Relaxed crystal structures

Cu2CdB2O6 (P21/c), relaxed in r2SCAN:
{"group": "P2_1/c", "cell": {"a": 3.45, "b": 15.113, "c": 9.337, "beta": 93.67}, "sites": [["Cu", "4e", 0.1827, 0.2465, 0.1318], ["Cu", "4e", 0.1854, 0.0403, 0.6339], ["Cd", "4e", 0.2934, 0.6313, 0.6148], ["B", "4e", 0.2898, 0.6528, 0.0814], ["B", "4e", 0.3922, 0.0889, 0.1853], ["O", "4e", 0.1563, 0.5731, 0.0332], ["O", "4e", 0.1836, 0.1495, 0.7341], ["O", "4e", 0.2155, 0.124, 0.0625], ["O", "4e", 0.2419, 0.7301, 0.0091], ["O", "4e", 0.4562, 0.0035, 0.2136], ["O", "4e", 0.4951, 0.6579, 0.2171]]}

Cu2Mg(BO3)2 (Pnnm), relaxed in r2SCAN:
{"group": "Pnnm", "cell": {"a": 4.511, "b": 5.567, "c": 8.175}, "sites": [["Mg", "2a", 0, 0, 0], ["Cu", "4f", 0, 0.5, 0.1878], ["B", "4g", 0.5263, 0.2437, 0], ["O", "4g", 0.235, 0.3227, 0], ["O", "8h", 0.6834, 0.1884, 0.1405]]}

Mg3V2B2O4 (R-3m), relaxed in r2SCAN:
{"group": "R-3m", "cell": {"a": 2.953, "c": 38.679}, "sites": [["Mg", "3a", 0, 0, 0], ["Mg", "6c", 0, 0, 0.2704], ["V", "6c", 0, 0, 0.4636], ["B", "6c", 0, 0, 0.1661], ["O", "6c", 0, 0, 0.3648], ["O", "6c", 0, 0, 0.0934]]}

Mg3Ti2B2O4 (R-3m), relaxed in r2SCAN:
{"group": "R-3m", "cell": {"a": 2.973, "c": 39.536}, "sites": [["Mg", "3a", 0, 0, 0], ["Mg", "6c", 0, 0, 0.2719], ["Ti", "6c", 0, 0, 0.4606], ["B", "6c", 0, 0, 0.167], ["O", "6c", 0, 0, 0.364], ["O", "6c", 0, 0, 0.0914]]}

Mg2Ti3B2O4 (R-3m), relaxed in r2SCAN:
{"group": "R-3m", "cell": {"a": 2.954, "c": 40.573}, "sites": [["Ti", "3a", 0, 0, 0], ["Mg", "6c", 0, 0, 0.2696], ["Ti", "6c", 0, 0, 0.4615], ["B", "6c", 0, 0, 0.167], ["O", "6c", 0, 0, 0.368], ["O", "6c", 0, 0, 0.0932]]}

Mg2Ti3B2O4 (P-6m2), relaxed in r2SCAN:
{"group": "P-6m2", "cell": {"a": 2.944, "c": 13.479}, "sites": [["Ti", "1a", 0, 0, 0], ["O", "2h", "1/3", "2/3", 0.1018], ["Mg", "2i", "2/3", "1/3", 0.1901], ["O", "2g", 0, 0, 0.2784], ["Ti", "2h", "1/3", "2/3", 0.3835], ["B", "1b", 0, 0, 0.5], ["B", "1f", "2/3", "1/3", 0.5]]}

Mg2Ti3B2O4 (P-6m2), relaxed in HSE06:
{"group": "P-6m2", "cell": {"a": 2.934, "c": 13.431}, "sites": [["Ti", "1a", 0, 0, 0], ["O", "2h", "1/3", "2/3", 0.1014], ["Mg", "2i", "2/3", "1/3", 0.1901], ["O", "2g", 0, 0, 0.2789], ["Ti", "2h", "1/3", "2/3", 0.3839], ["B", "1b", 0, 0, 0.5], ["B", "1f", "2/3", "1/3", 0.5]]}

Mg2Ti3B2O4 (R-3m), relaxed in HSE06:
{"group": "R-3m", "cell": {"a": 2.959, "c": 40.377}, "sites": [["Ti", "3a", 0, 0, 0], ["Mg", "6c", 0, 0, 0.2696], ["Ti", "6c", 0, 0, 0.4616], ["B", "6c", 0, 0, 0.1669], ["O", "6c", 0, 0, 0.3676], ["O", "6c", 0, 0, 0.0932]]}

Li4Ti11B6O12 (P-62m), relaxed in r2SCAN:
{"group": "P-62m", "cell": {"a": 5.066, "c": 13.142}, "sites": [["Ti", "3f", 0.3359, 0, 0], ["O", "6i", 0.6709, 0, 0.0986], ["Ti", "2e", 0, 0, 0.1858], ["Li", "4h", "1/3", "2/3", 0.19], ["O", "6i", 0.3247, 0, 0.277], ["Ti", "6i", 0.6649, 0, 0.3786], ["B", "3g", 0.3328, 0, 0.5], ["B", "1b", 0, 0, 0.5], ["B", "2d", "1/3", "2/3", 0.5]]}

Li4Ti11B6O12 (P321), relaxed in r2SCAN:
{"group": "P321", "cell": {"a": 5.065, "c": 13.145}, "sites": [["Ti", "3e", 0.3321, 0, 0], ["O", "6g", 0.6621, 0.9965, 0.0986], ["Ti", "2d", "1/3", "2/3", 0.1869], ["Li", "2d", "1/3", "2/3", 0.8112], ["Li", "2c", 0, 0, 0.1893], ["O", "6g", 0.3332, 0.9919, 0.2772], ["Ti", "6g", 0.6697, 0.0038, 0.3785], ["B", "3f", 0.3337, 0, 0.5], ["B", "1b", 0, 0, 0.5], ["B", "2d", "1/3", "2/3", 0.4986]]}

Li4Ti11B6O12 (C2/m), relaxed in r2SCAN:
{"group": "C2/m", "cell": {"a": 5.099, "b": 8.86, "c": 13.085, "beta": 97.43}, "sites": [["Ti", "2a", 0, 0, 0], ["Ti", "4g", 0, 0.3217, 0], ["O", "4i", 0.3626, 0, 0.0883], ["O", "8j", 0.3706, 0.3313, 0.0967], ["Ti", "4i", 0.7297, 0, 0.1778], ["Li", "8j", 0.7325, 0.3331, 0.1927], ["O", "4i", 0.0843, 0, 0.2751], ["O", "8j", 0.0971, 0.3391, 0.2749], ["Ti", "4i", 0.4572, 0, 0.3782], ["Ti", "8j", 0.4607, 0.3324, 0.378], ["B", "4i", 0.1673, 0, 0.5024], ["B", "8j", 0.1674, 0.3334, 0.5016]]}

Li4Ti11B6O12 (P21/m), relaxed in r2SCAN:
{"group": "P2_1/m", "cell": {"a": 5.1, "b": 8.856, "c": 13.081, "beta": 97.31}, "sites": [["Ti", "2e", 0.2731, 0.25, -0.0019], ["Ti", "4f", 0.2618, 0.575, 0], ["O", "2e", 0.6183, 0.25, 0.0939], ["O", "2e", 0.1102, 0.75, 0.086], ["O", "4f", 0.6239, 0.5769, 0.0996], ["O", "4f", 0.118, 0.0837, 0.0929], ["Ti", "2e", 0.9787, 0.25, 0.1788], ["Ti", "2e", 0.4829, 0.75, 0.1752], ["Li", "4f", 0.9855, 0.5837, 0.1909], ["Li", "4f", 0.4812, 0.0827, 0.1927], ["O", "2e", 0.3348, 0.25, 0.2752], ["O", "2e", 0.8343, 0.75, 0.2754], ["O", "4f", 0.3471, 0.589, 0.2753], ["O", "4f", 0.8497, 0.0891, 0.2755], ["Ti", "2e", 0.7081, 0.25, 0.3783], ["Ti", "2e", 0.2081, 0.75, 0.3778], ["Ti", "4f", 0.7108, 0.5824, 0.3778], ["Ti", "4f", 0.2115, 0.0823, 0.3781], ["B", "2e", 0.4173, 0.25, 0.5026], ["B", "2e", 0.9173, 0.75, 0.5023], ["B", "4f", 0.4173, 0.5834, 0.5016], ["B", "4f", 0.9175, 0.0834, 0.5019]]}

Li4Ti11B6O12 (P321), relaxed in r2SCAN:
{"group": "P321", "cell": {"a": 5.061, "c": 26.331}, "sites": [["Ti", "3e", 0.3322, 0, 0], ["O", "6g", 0.6634, 0.9976, 0.0492], ["Ti", "2d", "1/3", "2/3", 0.0929], ["Li", "2d", "1/3", "2/3", 0.9056], ["Li", "2c", 0, 0, 0.0944], ["O", "6g", 0.3344, 0.9945, 0.1391], ["Ti", "6g", 0.6681, 0.0005, 0.1884], ["O", "6g", 0.3348, 0.0006, 0.2375], ["Ti", "2d", "1/3", "2/3", 0.7205], ["Li", "2d", "1/3", "2/3", 0.2829], ["Li", "2c", 0, 0, 0.283], ["O", "6g", 0.6667, 0.0101, 0.3267], ["Ti", "6g", 0.3306, -0.0025, 0.3772], ["B", "6g", 0.6667, 0.0002, 0.4384], ["B", "2c", 0, 0, 0.4375], ["B", "2d", "1/3", "2/3", 0.4375], ["B", "2d", "1/3", "2/3", 0.563], ["Ti", "3f", 0.3335, 0, 0.5]]}

Li4Ti11B6O12 (P31m), relaxed in r2SCAN:
{"group": "P31m", "cell": {"a": 5.08, "c": 13.28}, "sites": [["Ti", "3c", 0.3412, 0, 0], ["O", "3c", 0.6801, 0, 0.1003], ["Li", "1a", 0, 0, 0.1926], ["Ti", "2b", "1/3", "2/3", 0.1851], ["O", "3c", 0.3346, 0, 0.278], ["Ti", "3c", 0.6682, 0, 0.383], ["B", "3c", 0.3336, 0, 0.5015], ["B", "1a", 0, 0, 0.5052], ["B", "2b", "1/3", "2/3", 0.5047], ["Ti", "3c", 0.6662, 0, 0.6247], ["O", "3c", 0.3333, 0, 0.7163], ["Li", "1a", 0, 0, 0.8097], ["Li", "2b", "1/3", "2/3", 0.8087], ["O", "3c", 0.668, 0, 0.9117]]}
